Relaxed structures from a DFT study of W on In's site next to a vacancy of Ga in InGaZnO4 (P2/m)

They can include metastable forms and reference structures, such as a clean host or a free molecule. Learned potentials proposed many of the starting structures, and made any amorphous part.

A periodic cell (Ga23In23O96WZn24, charge +2, net moment 2 μB), relaxed in HSEsol:
167
Lattice="-9.4319 3.2695 -8.5301 -1.9852 -9.8084 8.5301 -7.6937 6.5389 8.5301" pbc="T T T"
O -11.373 4.898 -5.367
O -8.595 3.174 -5.265
In -10.403 -0.01 -4.256
In -7.576 1.616 -4.25
In -10.435 3.258 -4.232
O -6.588 -0.005 -3.269
O -12.354 3.232 -3.288
O -9.499 -1.67 -3.136
O -9.488 1.607 -3.131
Zn -12.342 -0.082 -1.376
Zn -6.643 3.279 -1.39
Zn -6.648 -0.013 -1.309
Zn -12.348 3.327 -1.327
Ga -9.478 4.903 -1.272
Zn -12.332 6.574 -1.277
Ga -9.472 -1.652 -1.207
Ga -9.493 1.628 -1.209
Ga -3.777 1.604 -1.24
Ga -15.18 8.22 -1.189
O -10.396 3.281 -1.072
O -10.404 -0.032 -1.022
O -4.689 -0.023 -0.984
O -10.355 -3.323 -0.933
O -7.652 -1.63 -0.907
O -13.147 1.609 -0.859
O -7.635 1.637 -0.931
O -13.353 4.938 -0.932
O -9.485 1.647 0.869
O -3.772 1.651 0.921
O -15.2 4.886 0.876
O -9.468 4.901 0.897
O -15.182 8.164 0.903
O -12.455 -3.266 1.027
O -6.714 -3.26 0.986
O -3.78 -1.671 0.998
O -9.456 -1.632 0.965
O -12.463 0 1.026
O -1.034 0.006 1.009
O -12.457 3.256 1
O -6.725 3.269 1.009
O -12.443 6.536 1.02
O -6.762 -0.015 1.11
Ga -13.359 -1.631 1.224
Ga -1.929 -1.639 1.209
Ga -7.647 1.646 1.184
Ga -13.354 4.895 1.213
Zn -10.483 -6.544 1.289
Ga -7.599 -4.856 1.295
Zn -10.483 -3.271 1.297
Ga -7.631 -1.663 1.29
Zn -10.497 0.009 1.27
Zn -4.778 -0.002 1.263
Ga -13.385 1.63 1.255
Zn -10.494 3.28 1.295
Zn -16.19 6.533 1.313
Zn -4.81 -3.273 1.392
O -9.411 -4.908 1.461
O -1.921 -1.656 3.143
O -13.387 -1.633 3.144
O -7.671 1.664 3.124
O -13.362 4.887 3.14
O -7.637 4.906 3.13
O -13.367 8.147 3.14
O -7.581 -1.793 3.245
O -10.523 0.035 3.245
O -13.308 1.64 3.175
O -16.221 3.286 3.238
O -10.551 -3.211 3.295
O -4.822 -0.024 3.258
O -10.532 3.282 3.262
O -4.819 3.279 3.276
O -16.223 6.512 3.275
O -10.509 6.533 3.263
O -7.401 -4.664 3.363
O -5.047 -3.299 3.415
In -9.565 -4.93 4.007
In -3.784 -4.94 4.144
In -6.734 0.01 4.126
In -6.681 -6.598 4.181
In -3.825 -1.653 4.158
In -9.572 -1.589 4.207
In -15.24 1.637 4.181
In -12.407 6.517 4.237
In -12.423 -3.268 4.29
In -15.267 -1.637 4.313
In -12.412 0.002 4.261
In -3.851 1.629 4.252
In -9.565 1.659 4.26
In -12.41 3.271 4.289
In -6.705 3.278 4.27
In -15.262 4.89 4.286
In -9.553 4.903 4.26
W -6.677 -3.342 4.781
O -8.571 -6.472 5.153
O -2.843 -6.545 5.242
O -2.911 -3.284 5.193
O -8.513 -3.229 5.165
O -5.904 -1.789 5.219
O -8.559 0 5.232
O -11.431 -4.904 5.329
O -5.661 -4.898 5.28
O -14.307 -3.278 5.279
O -14.3 0.026 5.267
O -17.166 1.638 5.303
O -5.779 1.593 5.347
O -14.312 3.245 5.279
O -8.586 3.274 5.269
O -5.759 -8.193 5.358
O -11.467 -1.605 5.375
O -11.459 1.629 5.384
O -11.469 4.906 5.379
O -6.812 -3.579 6.806
Ga -17.171 1.643 7.146
Zn -2.896 -6.572 7.215
Zn -8.671 0.015 7.19
Zn -14.347 0.053 7.218
Zn -8.628 3.278 7.241
Zn -8.657 -3.273 7.313
Ga -11.481 -1.624 7.304
Ga -11.494 1.651 7.298
Ga -5.734 1.734 7.258
Zn -14.356 3.263 7.256
Ga -11.486 4.885 7.3
Zn -8.628 6.537 7.257
O -6.671 -6.584 7.434
Ga -5.751 -4.979 7.361
O -12.362 -3.27 7.471
O -12.397 0.021 7.548
O -6.753 0.195 7.54
O -12.391 3.267 7.501
O -6.661 3.326 7.479
O -3.935 -8.176 7.6
O -9.64 -4.921 7.586
O -3.92 -4.942 7.585
O -15.319 -1.584 7.646
O -9.636 -1.63 7.569
O -18.056 0.076 7.583
O -9.671 1.641 7.63
O -9.663 4.906 7.634
O -15.426 1.631 7.713
O -5.791 -4.855 9.347
O -11.444 -1.646 9.413
O -8.677 -3.276 9.477
O -8.706 -0.007 9.541
O -11.468 1.664 9.529
O -8.701 3.273 9.527
O -5.756 -1.657 9.602
Ga -9.623 -4.92 9.728
Ga -15.332 -1.626 9.744
Ga -9.614 -1.637 9.733
O -14.438 0.039 9.698
Ga -9.614 1.642 9.708
Ga -3.924 -8.172 9.765
Zn -6.774 -6.536 9.841
Zn -12.459 -3.28 9.824
Zn -12.456 -0.007 9.802
Zn -6.742 -0.036 9.792
Zn -6.75 -3.235 9.896
O -9.594 1.643 11.646
O -9.619 -1.661 11.652
O -6.805 -3.306 11.824
O -12.478 -0.043 11.784
In -8.674 -0.003 12.726
In -8.693 -3.291 12.775
In -11.521 -1.661 12.812
O -10.55 -3.285 13.814
O -7.747 -4.884 13.941

A periodic cell (Ga23In23O96WZn24, charge +1, net moment 1 μB), relaxed in HSEsol:
167
Lattice="-9.4319 3.2695 -8.5301 -1.9852 -9.8084 8.5301 -7.6937 6.5389 8.5301" pbc="T T T"
O -11.381 4.902 -5.364
O -8.599 3.177 -5.261
In -10.409 -0.006 -4.246
In -7.577 1.618 -4.24
In -10.441 3.262 -4.229
O -6.595 -0.013 -3.27
O -12.355 3.237 -3.281
O -9.501 -1.676 -3.155
O -9.495 1.616 -3.123
Zn -12.346 -0.076 -1.355
Zn -6.646 3.283 -1.389
Zn -6.653 -0.02 -1.309
Zn -12.365 3.344 -1.314
Ga -9.482 4.907 -1.274
Zn -12.351 6.561 -1.27
Ga -9.468 -1.657 -1.239
Ga -9.494 1.634 -1.204
Ga -3.777 1.6 -1.233
Ga -15.182 8.204 -1.181
O -10.4 3.286 -1.07
O -10.396 -0.038 -1.022
O -4.689 -0.025 -0.985
O -10.348 -3.324 -0.931
O -7.657 -1.638 -0.911
O -13.153 1.62 -0.851
O -7.635 1.638 -0.936
O -13.38 4.938 -0.937
O -9.482 1.65 0.868
O -3.773 1.646 0.921
O -9.467 4.905 0.901
O -15.177 8.185 0.906
O -12.456 -3.265 1.026
O -6.716 -3.259 0.988
O -3.783 -1.672 0.995
O -9.448 -1.633 0.984
O -12.455 -0.006 1.005
O -1.034 0.007 1.014
O -12.444 3.267 1.001
O -6.727 3.27 1.004
O -15.136 4.962 0.995
O -12.42 6.552 1.017
O -6.761 -0.018 1.089
Ga -13.361 -1.63 1.223
Ga -1.928 -1.646 1.214
Ga -7.644 1.643 1.194
Ga -13.336 4.916 1.235
Zn -10.482 -6.538 1.291
Ga -7.602 -4.854 1.282
Zn -10.481 -3.268 1.289
Ga -7.627 -1.664 1.304
Zn -10.492 0.005 1.264
Zn -4.783 -0.004 1.28
Ga -13.368 1.635 1.258
Zn -10.492 3.284 1.302
Zn -16.183 6.54 1.315
Zn -4.815 -3.274 1.401
O -9.411 -4.903 1.48
O -13.388 -1.629 3.14
O -1.931 -1.649 3.148
O -7.664 1.657 3.124
O -7.637 4.9 3.136
O -13.365 8.143 3.145
O -10.54 0.039 3.231
O -13.271 1.646 3.176
O -16.222 3.298 3.188
O -13.308 4.891 3.17
O -10.56 -3.209 3.291
O -7.564 -1.794 3.257
O -4.833 -0.027 3.27
O -10.525 3.284 3.269
O -4.814 3.287 3.269
O -16.237 6.542 3.289
O -10.505 6.531 3.279
O -7.401 -4.661 3.364
O -5.044 -3.303 3.418
In -9.567 -4.926 4.001
In -15.243 1.652 4.098
In -6.681 -6.597 4.171
In -3.785 -4.938 4.162
In -3.83 -1.651 4.171
In -9.578 -1.584 4.188
In -6.732 0.019 4.199
In -15.259 4.887 4.224
In -12.428 -3.263 4.294
In -15.27 -1.632 4.313
In -12.413 0.007 4.268
In -3.862 1.635 4.269
In -9.566 1.657 4.255
In -12.402 3.273 4.313
In -6.701 3.275 4.282
In -9.548 4.899 4.274
In -12.401 6.518 4.262
W -6.684 -3.342 4.78
O -8.569 -6.468 5.152
O -2.825 -6.547 5.235
O -2.916 -3.274 5.213
O -8.522 -3.225 5.161
O -5.894 -1.804 5.227
O -14.313 0.046 5.245
O -8.596 -0.004 5.202
O -11.431 -4.903 5.326
O -5.665 -4.902 5.282
O -14.308 -3.268 5.28
O -17.163 1.648 5.279
O -5.772 1.618 5.337
O -14.325 3.242 5.257
O -8.586 3.269 5.275
O -5.758 -8.185 5.365
O -11.472 -1.603 5.371
O -11.455 1.628 5.392
O -11.453 4.907 5.4
O -6.828 -3.592 6.804
Ga -17.169 1.644 7.115
Zn -2.89 -6.575 7.204
Zn -8.599 0.01 7.181
Zn -14.354 0.056 7.193
Zn -14.361 3.262 7.229
Zn -8.669 -3.257 7.313
Ga -11.482 -1.621 7.303
Ga -11.49 1.647 7.308
Ga -5.795 1.651 7.295
Zn -8.614 3.253 7.254
Ga -11.481 4.88 7.318
Zn -8.625 6.529 7.27
O -6.675 -6.589 7.44
Ga -5.755 -4.983 7.357
O -12.367 -3.27 7.457
O -12.409 0.02 7.541
O -12.399 3.265 7.492
O -6.657 3.318 7.491
O -3.934 -8.176 7.602
O -9.644 -4.918 7.582
O -3.922 -4.949 7.575
O -15.316 -1.576 7.646
O -9.642 -1.615 7.573
O -18.05 0.081 7.578
O -6.79 0.201 7.61
O -9.673 1.63 7.639
O -9.656 4.897 7.647
O -15.43 1.632 7.713
O -5.79 -4.859 9.34
O -11.461 -1.649 9.411
O -8.686 -3.276 9.475
O -11.483 1.668 9.521
O -8.705 3.27 9.542
O -8.765 -0.013 9.638
Zn -6.728 -0.018 9.61
Ga -9.624 -4.918 9.734
O -5.733 -1.681 9.691
Ga -15.329 -1.624 9.745
Ga -9.63 -1.634 9.734
O -14.44 0.043 9.714
Ga -9.622 1.635 9.704
Ga -3.925 -8.171 9.77
Zn -6.775 -6.536 9.842
Zn -12.455 -3.278 9.84
Zn -12.459 -0.006 9.804
Zn -6.759 -3.238 9.889
O -9.642 -1.693 11.661
O -9.618 1.673 11.655
O -6.82 -3.323 11.818
O -12.474 -0.044 11.789
In -8.668 -0.002 12.655
In -8.694 -3.293 12.786
In -11.517 -1.662 12.822
O -10.551 -3.291 13.83
O -7.747 -4.883 13.946
